Relaxed structures: amorphous SiO2/HfO2 with an oxide layer of 50% Lu and 50% Th

Each slab has the added oxide between SiO2 below and HfO2 above. Learned potentials melted, quenched and relaxed it. DFT then relaxed only its middle, for up to 12 steps.

A slab (Hf24Lu4O110Si24Th4), relaxed in r2SCAN:
166
Lattice="10.5 0 0 0 10.5 0 0 0 29" pbc="T T F"
O 0.84 8.941 5.089
O 9.098 7.178 5.331
O 5.346 7.885 5.408
O 3.725 9.862 5.352
O 6.382 10.398 5.543
O 8.989 4.465 5.593
O 1.665 0.791 5.655
O 8.192 1.866 5.748
O 2.261 3.598 5.82
O 4.191 5.452 5.784
O 6.791 5.821 5.808
Si 2.143 9.735 5.793
Si 9.937 8.491 5.868
Si 5.168 9.394 5.976
O 8.937 9.77 5.957
Si 8.383 5.905 6.078
Si 5.375 6.476 6.206
Si 7.77 0.373 6.256
Si 1.586 2.216 6.418
Si 9.028 3.075 6.445
O 0.037 2.566 6.624
Si 2.922 4.879 6.612
O 1.899 6.135 6.851
O 2.336 8.826 7.154
O 10.449 7.977 7.322
Si 1.474 7.513 7.63
O 5.347 9.317 7.604
O 8.534 5.994 7.703
O 2.355 1.893 7.804
O 5.153 6.781 7.803
O 7.542 0.557 7.852
O 8.458 3.424 7.943
O 3.437 4.273 8.043
Si 5.214 8.133 8.719
Si 8.52 4.809 8.813
Si 2.932 2.97 8.858
O 6.783 7.952 9.093
O 1.462 7.61 9.264
Si 7.537 0.684 9.477
O 7.262 5.157 9.734
O 1.814 3.744 9.778
O 9.809 4.531 9.796
O 0.13 10.007 9.829
O 8.906 1.393 9.935
O 4.256 8.215 9.949
O 6.441 1.766 9.964
O 3.946 2.426 9.968
Si 1.147 8.823 10.289
Si 7.613 8.182 10.427
O 7.568 9.836 10.452
Si 0.432 3.674 10.623
O 9.031 7.483 10.608
O 2.408 9.749 10.697
O 4.832 0.11 10.829
Si 10.094 0.737 10.767
Si 5.107 1.698 10.874
O 0.455 2.083 11.018
Si 3.916 9.342 11.06
Si 6.763 5.554 11.238
O 5.305 4.972 11.371
O 6.673 7.309 11.548
O 2.62 6.591 11.583
O 0.663 8.322 11.798
O 0.602 4.519 11.975
Th 3.223 4.73 12.165
O 7.942 5.161 12.249
Lu 9.714 6.198 12.191
O 9.85 0.083 12.262
O 5.107 2.225 12.391
O 4.09 8.834 12.562
Si 0.071 9.348 13.008
Lu 2.343 7.681 13.347
O 9.633 8.117 13.599
O 4.456 6.03 13.721
Th 5.695 7.851 13.917
O 1.278 9.621 13.997
O 3.178 3.392 14.163
O 1.891 5.857 14.216
Th 5.087 2.331 14.781
O 8.224 6.382 14.777
O 7.624 8.889 14.932
O 5.269 10.109 14.998
Si 8.862 7.847 15.066
O 3.491 7.953 15.144
O 7.423 3.34 15.342
O 8.23 0.9 15.438
Lu 1.643 2.571 15.42
Hf 3.419 5.551 15.576
O 3.18 1.176 15.743
O 10.051 3.026 15.729
O 5.134 4.341 15.729
O 5.881 6.973 15.937
Si 8.572 2.38 15.999
Hf 7.053 5.249 16.084
Hf 3.301 9.682 16.078
O 9.86 8.059 16.278
Hf 6.791 10.268 16.276
O 2.047 4.254 16.514
O 5.913 1.476 17.016
O 8.802 5.108 17.217
O 3.792 6.294 17.418
O 8.463 2.236 17.63
Hf 0.161 4.326 17.571
O 1.939 9.31 17.555
O 4.518 9.305 17.555
O 7.05 8.86 17.652
O 0.907 6.142 17.905
O 0.923 2.33 17.989
O 6.508 5.633 17.985
Hf 5.449 7.399 18.041
Hf 0.271 8.074 18.115
O 4.24 3.249 18.683
O 9.691 9.885 18.717
Hf 5.792 2.078 18.946
O 9.196 7.302 19.138
Hf 8.097 5.423 19.245
Lu 2.696 5.952 19.212
Hf 2.628 2.273 19.287
Hf 3.129 9.413 19.324
O 4.19 0.754 19.398
Th 9.615 1.675 19.4
O 9.658 4.033 19.358
Hf 8.02 9.013 19.384
O 4.141 7.685 19.549
O 7.164 0.504 19.733
O 6.882 3.747 19.791
O 1.8 4.018 19.836
O 6.779 7.4 19.815
O 1.578 7.818 19.759
O 1.575 0.514 19.865
O 2.911 2.223 21.461
O 8.16 2.235 21.453
O 2.913 5.729 21.46
O 8.163 5.721 21.453
O 2.909 9.226 21.461
O 8.157 9.222 21.452
O 0.385 2.228 21.647
O 5.633 2.228 21.648
O 5.636 5.726 21.645
O 0.383 9.228 21.647
O 5.632 9.228 21.648
O 0.388 5.729 21.652
Hf 1.502 0.477 21.943
Hf 6.749 0.477 21.936
Hf 1.505 3.977 21.943
Hf 6.756 3.977 21.938
Hf 1.504 7.478 21.945
Hf 6.752 7.477 21.935
Hf 4.171 2.225 23.043
Hf 9.418 2.227 23.037
Hf 4.173 5.725 23.041
Hf 9.417 5.724 23.039
Hf 4.167 9.225 23.044
Hf 9.416 9.225 23.036
O 2.876 0.476 23.415
O 8.126 0.478 23.401
O 2.882 3.978 23.413
O 8.129 3.979 23.414
O 2.879 7.478 23.416
O 8.127 7.474 23.405
O 0.066 0.476 23.465
O 5.319 0.477 23.468
O 0.07 3.975 23.467
O 5.323 3.976 23.466
O 0.068 7.478 23.468
O 5.322 7.475 23.464

A slab (Hf24Lu4O110Si24Th4), relaxed in r2SCAN:
166
Lattice="10.5 0 0 0 10.5 0 0 0 30" pbc="T T F"
O 9.739 0.756 5.492
O 1.187 9.284 5.622
O 9.006 8.667 5.82
O 8.738 3.546 5.919
O 8.251 6.157 5.904
Si 10.173 9.781 6.078
O 3.973 8.956 6.221
O 6.047 0.08 6.337
O 2.245 6.961 6.279
Si 9.345 2.083 6.403
O 5.645 2.652 6.428
O 3.972 4.904 6.428
O 6.487 8.022 6.49
Si 2.411 8.58 6.494
Si 8.047 7.609 6.617
Si 8.325 4.835 6.84
O 3.032 2.526 6.946
Si 5.438 9.182 6.896
Si 6.451 1.424 7.141
O 0.265 2.458 7.069
Si 4.377 3.445 7.06
Si 2.793 5.747 7.207
O 8.058 1.578 7.263
Si 1.647 2.975 7.701
O 1.712 4.614 7.679
O 6.914 4.845 7.687
O 10.213 9.863 7.699
O 9.506 5.06 7.953
O 2.159 9.079 8.029
O 8.411 7.379 8.226
O 3.34 6.514 8.52
O 5.422 9.258 8.54
O 4.755 3.789 8.62
O 0.404 7.352 8.623
Si 0.667 8.96 8.643
O 5.941 1.275 8.674
Si 9.608 6.411 8.851
O 1.731 2.239 9.13
Si 6.05 4.673 9.068
Si 5.658 10.469 9.593
O 5.555 6.044 9.744
Si 3.999 6.43 9.967
O 0.642 9.603 10.068
O 6.926 3.915 10.194
O 10.372 3.468 10.448
O 9.453 5.999 10.41
O 4.342 0.312 10.517
O 6.942 10.143 10.521
Si 1.24 2.576 10.663
O 3.909 7.842 10.728
O 3.207 5.326 10.872
O 9.126 0.559 11.115
Si 9.778 4.688 11.317
Si 0.061 10.398 11.325
O 1.034 1.212 11.526
Si 7.633 0.428 11.817
O 2.026 3.45 11.807
Si 7.073 3.559 11.773
O 7.113 1.964 11.943
Si 4.247 0.158 12.128
O 8.526 4.223 12.206
Si 2.207 5.176 12.185
Si 3.526 7.839 12.313
O 0.423 5.2 12.406
O 2.164 6.912 12.449
O 0.148 9.306 12.47
O 3.171 9.442 12.6
O 5.73 10.306 12.621
O 5.921 4.093 12.747
O 3.655 1.357 13.022
O 4.762 7.431 13.215
O 8.088 10.34 13.306
O 2.734 4.797 13.719
Th 10.305 7.507 13.655
O 8.206 7.603 13.762
Lu 6.386 8.714 13.793
Lu 0.913 3.001 14.212
Th 4.54 3.121 14.189
Lu 2.598 10.156 14.767
O 9.782 1.865 14.876
O 1.891 7.763 14.98
O 0.253 9.578 14.952
O 4.675 9.761 15.146
Hf 9.067 0.101 15.161
O 2.354 1.865 15.284
O 5.767 1.717 15.438
Hf 2.729 6.001 15.701
O 7.111 9.816 15.719
O 0.986 4.38 15.79
Si 5.714 0.196 15.984
O 3.784 4.197 16.05
O 4.459 6.829 16.134
O 9.842 7.072 16.058
Hf 0.727 8.45 16.732
O 2.371 9.789 16.893
O 7.074 5.406 17.133
O 9.624 9.924 17.146
Lu 2.533 2.904 17.218
Th 6.173 7.404 17.217
O 1.63 6.557 17.28
Th 10.019 5.212 17.442
O 5.412 0.139 17.558
O 4.49 3.156 18.431
O 0.874 3.61 18.438
Hf 6.169 4.284 18.541
O 7.52 8.708 18.542
O 7.97 3.408 18.631
O 4.411 8.479 18.671
O 0.906 8.927 18.798
Hf 2.818 9.905 18.862
O 2.311 1.402 19.018
O 5.518 6.045 19.225
O 10.12 6.38 19.211
Hf 9.241 9.809 19.154
Hf 6.022 9.874 19.376
O 9.93 1.168 19.747
O 7.572 0.507 19.802
O 4.397 0.409 20.019
Hf 0.854 2.562 20.135
Hf 4.222 2.332 20.267
Hf 8.158 2.361 20.288
O 2.55 6.285 20.259
Hf 4.253 7.249 20.35
Hf 0.901 7.429 20.301
O 6.124 3.241 20.557
O 2.655 8.819 20.683
O 2.621 3.349 20.822
O 9.696 3.539 20.813
O 5.869 8.604 20.846
O 9.776 8.785 20.763
O 0.856 2.23 22.429
O 4.38 2.231 22.432
O 7.869 2.228 22.435
O 0.871 7.481 22.427
O 4.39 7.482 22.425
O 7.88 7.479 22.43
O 0.873 4.756 22.627
O 4.378 4.757 22.628
O 7.874 4.759 22.633
O 0.871 10.008 22.62
O 4.376 10.009 22.619
O 7.874 10.009 22.627
Hf 2.623 3.65 22.912
Hf 6.126 3.644 22.921
Hf 9.62 3.643 22.918
Hf 2.625 8.899 22.905
Hf 6.127 8.895 22.909
Hf 9.622 8.894 22.911
Hf 0.868 0.981 24.012
Hf 4.372 0.98 24.013
Hf 7.87 0.981 24.02
Hf 0.876 6.233 24.014
Hf 4.381 6.235 24.013
Hf 7.879 6.235 24.02
O 2.615 2.28 24.379
O 6.12 2.278 24.398
O 9.614 2.278 24.396
O 2.627 5.093 24.436
O 6.126 5.089 24.445
O 9.629 5.088 24.442
O 2.631 7.533 24.377
O 6.131 7.531 24.388
O 9.627 7.53 24.39
O 2.621 10.34 24.43
O 6.118 10.335 24.436
O 9.623 10.335 24.438

A slab (Hf24Lu4O110Si24Th4), relaxed in r2SCAN:
166
Lattice="10.5 0 0 0 10.5 0 0 0 29" pbc="T T F"
O 8.508 2.124 5.308
O 8 7.351 5.318
O 0.157 7.94 5.275
O 2.84 7.321 5.358
O 0.565 1.267 5.462
O 5.884 2.443 5.547
O 5.411 6.386 5.523
O 2.162 9.77 5.472
O 3.276 1.653 5.678
O 7.429 4.682 5.676
O 9.048 9.944 5.673
Si 9.534 1 5.94
Si 1.643 8.293 5.855
Si 9.2 8.319 5.924
Si 7.337 3.072 5.981
Si 6.974 6.236 5.994
Si 1.981 0.748 6.087
Si 3.934 6.487 6.217
O 3.195 5.057 6.442
Si 4.66 1.943 6.497
O 4.979 0.571 7.313
O 9.583 1.3 7.544
O 9.196 7.953 7.527
O 1.437 8.235 7.452
O 7.467 2.858 7.589
O 4.41 3.12 7.586
O 7.012 6.582 7.595
O 1.915 0.639 7.733
Si 3.121 4.091 7.73
O 4.149 7.168 7.659
O 1.792 3.168 7.862
O 7.395 0.229 8.159
Si 8.22 1.629 8.347
Si 5.835 0.018 8.566
Si 8.152 7.243 8.556
Si 1.863 1.843 8.824
O 5.525 8.989 8.903
Si 4.285 8.002 9.03
Si 1.595 8.142 9.014
O 8.942 5.94 9.131
O 3.432 4.716 9.174
O 2.983 8.919 9.347
O 1.792 6.629 9.611
O 5.708 1.038 9.821
O 0.549 1.893 9.76
O 7.742 8.119 9.849
O 0.304 8.692 9.786
O 3.038 1.676 9.912
O 8.497 2.002 9.887
Si 3.059 5.801 10.256
O 4.284 6.958 10.308
Si 9.084 5.408 10.64
Si 9.853 2.429 10.709
O 9.956 4.073 10.721
O 7.622 5.239 11.329
Si 10.45 8.178 11.262
Si 5.8 0.764 11.407
O 9.879 6.626 11.439
Si 7.682 8.691 11.379
Si 2.851 1.133 11.455
O 6.705 9.927 11.541
O 1.759 10.497 11.712
O 2.847 5.384 11.776
O 9.217 9.099 11.797
O 4.29 0.507 11.872
O 9.891 1.903 12.211
O 1.127 8.108 12.344
O 6.38 1.9 12.408
O 7.195 7.571 12.424
O 2.386 2.333 12.471
Si 7.181 5.958 12.73
Lu 3.142 7.429 12.727
O 5.748 5.603 13.343
Lu 0.688 0.741 13.357
O 4.406 8.735 13.574
O 8.415 5.642 13.767
Th 2.242 4.079 13.907
Si 6.526 1.74 14.034
O 2.025 6.405 14.176
Th 10.333 7.167 14.208
O 7.404 0.402 14.329
O 10.415 9.559 14.545
O 7.024 3.194 14.622
O 0.119 4.5 14.605
O 5.123 1.286 14.777
O 1.513 1.929 15.117
Th 5.596 9.312 15.169
O 3.969 3.796 15.259
Hf 8.813 4.091 15.255
Lu 5.67 5.029 15.365
O 7.839 8.326 15.491
O 9.243 2.06 15.657
Lu 8.882 10.265 15.756
O 4.983 7.004 15.961
O 7.698 5.492 16.301
O 0.011 6.872 16.284
Th 4.066 1.814 16.742
O 4.036 10.019 16.765
Hf 0.59 2.204 16.869
O 6.673 0.729 17.157
O 2.164 3.445 17.329
Hf 7.778 7.316 17.291
O 6.029 3.375 17.447
O 9.5 3.734 17.388
O 6.186 8.696 17.547
O 9.359 8.901 17.55
O 1.816 0.843 17.771
O 9.619 1.026 17.833
Hf 7.837 2.21 17.846
Hf 4.474 7.438 17.817
O 2.46 8.127 17.845
Hf 0.506 7.547 18.026
O 3.939 5.603 18.399
O 6.289 6.389 18.475
O 9.146 6.576 18.643
Hf 2.732 9.956 18.848
O 1.016 5.84 18.949
O 4.342 0.78 18.98
Hf 6.051 10.167 19
Hf 2.443 4.383 19.054
Hf 5.794 4.579 19.053
Hf 9.673 4.751 19.14
Hf 9.285 10.082 19.205
O 7.667 0.984 19.45
O 7.766 3.728 19.455
O 4.398 8.738 19.521
O 0.682 9.109 19.509
O 0.671 3.385 19.619
O 4.188 3.441 19.626
O 7.722 8.874 19.612
O 2.492 4.716 21.231
O 5.989 4.723 21.228
O 9.49 4.717 21.226
O 2.493 9.965 21.23
O 5.99 9.972 21.226
O 9.487 9.968 21.227
O 2.49 2.187 21.422
O 5.989 2.195 21.421
O 9.491 2.19 21.423
O 2.489 7.437 21.424
O 5.99 7.445 21.427
O 9.49 7.44 21.417
Hf 0.741 3.304 21.712
Hf 4.239 3.308 21.712
Hf 7.74 3.309 21.709
Hf 0.74 8.554 21.709
Hf 4.238 8.557 21.714
Hf 7.74 8.559 21.71
Hf 2.489 0.718 22.814
Hf 5.989 0.722 22.811
Hf 9.488 0.719 22.812
Hf 2.489 5.968 22.816
Hf 5.989 5.971 22.815
Hf 9.489 5.97 22.809
O 0.739 1.866 23.241
O 4.239 1.867 23.238
O 7.738 1.869 23.236
O 0.739 4.674 23.183
O 4.241 4.676 23.187
O 7.74 4.676 23.183
O 0.737 7.117 23.238
O 4.237 7.117 23.242
O 7.742 7.119 23.237
O 0.738 9.924 23.181
O 4.241 9.926 23.187
O 7.74 9.927 23.185

A slab (Hf24Lu4O110Si24Th4), relaxed in r2SCAN:
166
Lattice="10.5 0 0 0 10.5 0 0 0 30" pbc="T T F"
O 2.934 7.616 5.354
O 2.021 5.082 5.507
O 2.283 10.496 5.722
O 10.009 3.853 5.872
O 4.697 5.555 5.912
Si 3.159 6.142 6.037
O 1.854 2.555 6.127
O 7.084 4.106 6.128
Si 2.674 8.983 6.235
Si 1.091 3.98 6.305
O 6.705 0.15 6.486
Si 2.622 1.268 6.705
O 4.266 1.364 6.693
Si 8.585 3.684 6.719
O 9.384 10.019 6.682
Si 6.032 5.204 6.802
O 4.204 9.258 6.813
Si 5.177 0.056 7.092
O 8.49 2.088 7.062
O 6.965 6.523 7.055
O 1.292 8.655 7.067
Si 8.154 0.487 7.213
O 9.471 7.399 7.285
Si 10.236 8.835 7.478
O 2.877 6.383 7.625
O 1.141 4.42 7.872
O 8.774 4.814 7.899
Si 8.352 6.4 7.918
O 2.164 1.002 8.265
O 5.543 4.683 8.275
Si 2.068 5.465 8.688
O 5.476 10.496 8.655
O 8.065 0.122 8.791
O 10.206 9.215 9.059
O 8.101 6.814 9.45
O 3.227 4.623 9.496
Si 4.837 4.579 9.733
O 1.218 6.352 9.712
O 3.07 9.602 9.705
Si 2.516 0.656 9.809
Si 9.058 10.03 9.875
Si 4.668 9.965 9.959
O 5.402 3.172 10.299
O 4.081 1.03 10.451
O 9.549 0.839 10.655
O 1.542 1.396 10.843
O 5.243 5.674 10.862
Si 8.426 7.363 10.928
O 8.367 9.002 10.922
O 5.489 9.146 10.989
Si 0.893 6.394 11.307
Si 4.974 2.113 11.434
O 9.845 6.846 11.452
O 0.782 9.663 11.612
Si 0.291 0.709 11.688
O 1.125 4.933 11.927
O 7.226 6.984 11.928
O 6.152 1.311 12.14
O 1.874 7.399 12.106
Si 6.015 5.906 12.284
O 3.855 2.728 12.362
Si 1.803 8.926 12.652
O 3.225 9.622 12.922
O 6.672 4.588 12.97
O 10.206 1.119 13.114
Th 6.336 9.391 13.123
O 9.692 3.984 13.401
Si 0.741 4.361 13.415
O 5.27 6.674 13.504
Th 7.959 2.735 13.736
O 1.623 3.02 13.675
Si 3.228 2.856 13.862
O 8.473 8.659 13.906
O 1.111 9.145 14.105
O 7.461 0.625 14.39
O 3.798 4.259 14.401
O 1.134 5.48 14.546
O 3.538 1.511 14.708
O 5.09 9.8 14.783
O 8.661 6.047 15.063
Hf 2.941 9.919 15.084
Th 9.78 10.41 15.091
Lu 6.411 5.513 15.169
Si 8.4 7.64 15.187
Hf 3.114 5.952 15.268
O 6.642 3.326 15.511
O 3.396 7.947 15.525
O 6.829 7.703 15.643
O 9.367 2.152 15.743
Lu 5.615 1.13 15.911
O 9.633 8.206 16.123
O 1.216 10.203 16.337
Lu 10.367 5.851 16.549
O 4.663 5.474 16.563
Lu 5.16 8.569 16.848
O 2.004 5.779 16.871
O 3.882 10.388 16.901
O 6.636 10.193 17.122
O 4.649 2.505 17.246
O 7.279 5.427 17.436
Hf 9.255 2.374 17.703
Hf 5.971 3.885 17.746
O 9.343 0.069 17.776
Hf 0.572 9.132 17.984
O 9.777 4.388 18.105
O 7.371 2.581 18.255
O 9.905 7.096 18.363
O 4.526 7.32 18.51
Th 3.098 1.655 18.6
Hf 3.162 5.801 18.551
O 1.787 7.624 18.608
O 0.456 2.081 18.679
O 2.292 3.879 18.659
Hf 7.616 9.838 18.803
Hf 8.291 6.059 19.02
O 1.703 10.414 19.034
O 7.251 7.849 19.078
O 4.959 4.548 19.35
O 5.612 9.918 19.623
Hf 0.714 3.853 20.027
O 10.313 9.137 19.986
Hf 0.725 7.292 20.33
Hf 5.231 8.005 20.271
O 7.807 0.429 20.399
Hf 0.359 0.688 20.435
O 2.176 5.724 20.364
O 4.437 1.911 20.502
O 1.863 2.213 20.627
O 7.457 5.151 20.619
O 9.963 5.686 20.588
O 3.262 8.518 20.677
O 9.767 2.43 20.781
Hf 5.71 4.328 21.317
Hf 5.833 0.643 21.351
O 4.83 6.279 21.475
O 6.683 2.633 21.802
O 7.288 7.579 21.798
O 1.741 0.292 22.064
O 5.268 8.983 22.066
O 9.752 0.267 22.188
O 1.377 4.148 22.19
O 1.595 7.407 22.204
Hf 2.953 2.156 22.326
Hf 8.592 5.835 22.444
O 9.638 7.626 22.442
Hf 8.559 2.013 22.479
O 4.001 3.974 22.479
Hf 2.895 5.768 22.504
Hf 3.184 9.192 22.513
O 9.247 3.931 22.683
O 7.251 0.429 22.847
O 4.18 0.616 22.751
Hf 8.254 9.135 22.849
O 6.683 5.348 23.224
Hf 5.809 7.212 23.303
O 3.814 7.359 23.564
Hf 0.56 0.365 23.777
Hf 0.384 3.98 23.884
Hf 0.498 7.518 23.903
O 1.772 2.197 23.989
O 1.853 9.244 24.143
O 9.768 2.015 24.171
O 1.764 5.623 24.212
O 9.788 5.806 24.224
O 7.085 8.339 24.254
O 9.826 9.276 24.328

A slab (Hf24Lu4O110Si24Th4), relaxed in r2SCAN:
166
Lattice="10.5 0 0 0 10.5 0 0 0 30" pbc="T T F"
O 0.076 7.246 5.421
O 2.615 6.814 5.597
O 3.907 4.44 6.002
O 7.717 6.801 5.951
O 5.443 2.107 6.088
O 6.523 4.466 6.139
O 1.752 9.341 6.063
O 3.986 0.092 6.248
O 5.176 6.732 6.24
Si 1.427 7.761 6.173
Si 3.738 6.014 6.43
Si 9.23 7.217 6.351
O 6.92 10.473 6.434
O 9.103 8.836 6.536
Si 5.208 3.607 6.565
Si 6.545 5.991 6.707
Si 5.449 0.635 6.767
Si 2.524 10.424 6.995
O 1.488 1.186 7.221
Si 8.323 10.082 7.204
O 9.348 0.839 7.406
O 10.342 3.313 7.435
O 9.539 5.99 7.395
O 1.266 7.563 7.79
Si 0.108 1.765 7.915
O 3.376 6.123 8.015
O 5.057 3.62 8.181
Si 10.142 4.735 8.215
O 5.37 0.556 8.387
O 6.45 5.825 8.357
O 2.964 9.984 8.514
O 7.96 9.428 8.631
O 1.083 5.178 8.826
Si 2.001 6.512 8.786
Si 5.653 4.68 9.245
Si 4.172 0.146 9.393
O 0.59 1.872 9.477
O 9.295 4.896 9.688
O 3.366 1.506 9.857
O 9.219 7.558 10.11
Si 8.173 8.842 10.139
O 6.62 3.76 10.195
O 2.456 7.081 10.209
O 4.491 5.191 10.257
Si 1.94 2.011 10.412
O 4.49 9.788 10.656
O 2.307 3.567 10.754
Si 9.5 6.103 10.795
O 6.871 8.361 10.929
O 8.782 10.129 10.963
Si 3.646 4.28 11.307
O 0.504 6.039 11.415
O 6.93 1.477 11.702
Si 6.376 3.053 11.657
Si 1.972 6.62 11.674
O 1.554 1.297 11.804
O 4.71 3.206 11.921
Si 8.244 0.548 12.194
O 2.944 5.418 12.322
O 8.74 6.074 12.288
Th 5.529 9.303 12.484
O 2.01 7.936 12.59
O 9.516 1.403 12.677
O 7.084 3.865 12.796
Si 0.577 1.154 13.081
O 7.618 10.056 13.346
O 5.352 7.343 13.45
Lu 6.696 5.683 13.645
O 0.805 10.149 13.647
Si 9.591 6.362 13.743
O 10.152 7.917 13.785
Si 1.163 8.587 13.849
O 0.204 5.304 14.11
O 0.942 2.189 14.256
O 4.338 9.884 14.359
Lu 1.858 4.175 14.704
O 8.312 6.55 14.747
O 5.068 5.065 14.847
O 2.009 8.232 15.125
O 4.076 2.533 15.155
Th 4.098 7.45 15.505
Th 8.201 8.957 15.585
O 8.795 0.821 15.742
O 6.67 3.184 15.714
Si 5.133 3.671 15.669
Hf 4.091 0.573 15.902
O 2.719 5.664 16.031
O 6.204 8.18 16.252
Lu 0.321 1.587 16.365
O 2.16 0.466 16.488
O 6.045 0.452 16.587
O 1.431 3.422 16.599
O 9.911 9.176 16.823
Hf 7.565 1.839 16.862
O 3.872 9.165 17.029
O 4.713 3.971 17.216
O 9.231 2.952 17.425
Th 2.492 4.728 18.055
Lu 5.824 9.342 18.173
O 4.017 0.91 18.303
O 7.888 8.287 18.289
Hf 2.411 10 18.325
O 0.387 5.844 18.44
O 4.483 6.228 18.443
O 7.939 0.392 18.489
O 0.489 0.668 18.488
O 7.698 5.384 18.655
Hf 9.531 4.351 18.847
Hf 9.541 9.485 18.762
O 6.715 2.728 18.859
Hf 5.788 4.559 18.858
O 1.025 8.63 19.053
O 1.006 3.453 19.356
O 3.697 8.931 19.522
O 4.156 3.579 19.734
Hf 7.71 7.039 19.98
Hf 7.711 1.523 20.144
Hf 4.203 1.667 20.092
Hf 0.57 6.971 20.119
O 6.085 8.2 20.117
Hf 0.495 1.768 20.183
O 9.195 2.906 20.249
Hf 4.3 7.214 20.188
O 9.378 8.159 20.33
O 2.371 0.797 20.484
O 2.434 6.134 20.465
O 9.435 0.374 20.623
O 5.893 0.666 20.617
O 9.458 5.649 20.616
O 5.926 5.66 20.62
O 0.667 1.684 22.285
O 4.158 1.683 22.284
O 7.664 1.679 22.282
O 0.671 6.931 22.266
O 4.154 6.931 22.267
O 7.664 6.925 22.264
O 0.666 4.401 22.477
O 4.166 4.402 22.478
O 7.665 4.397 22.468
O 0.669 9.655 22.467
O 4.164 9.656 22.468
O 7.666 9.652 22.461
Hf 2.416 0.275 22.765
Hf 5.916 0.269 22.76
Hf 9.417 0.269 22.76
Hf 2.415 5.519 22.756
Hf 5.916 5.513 22.751
Hf 9.416 5.512 22.751
Hf 7.666 8.178 23.847
Hf 0.666 2.932 23.872
Hf 4.165 2.932 23.871
Hf 7.666 2.93 23.868
Hf 0.668 8.179 23.852
Hf 4.164 8.18 23.853
O 2.415 1.636 24.247
O 5.916 1.634 24.237
O 9.415 1.632 24.24
O 2.414 6.886 24.231
O 5.914 6.884 24.218
O 9.417 6.882 24.219
O 2.416 4.081 24.29
O 5.919 4.078 24.29
O 9.412 4.077 24.289
O 2.416 9.329 24.284
O 5.918 9.325 24.279
O 9.415 9.322 24.277
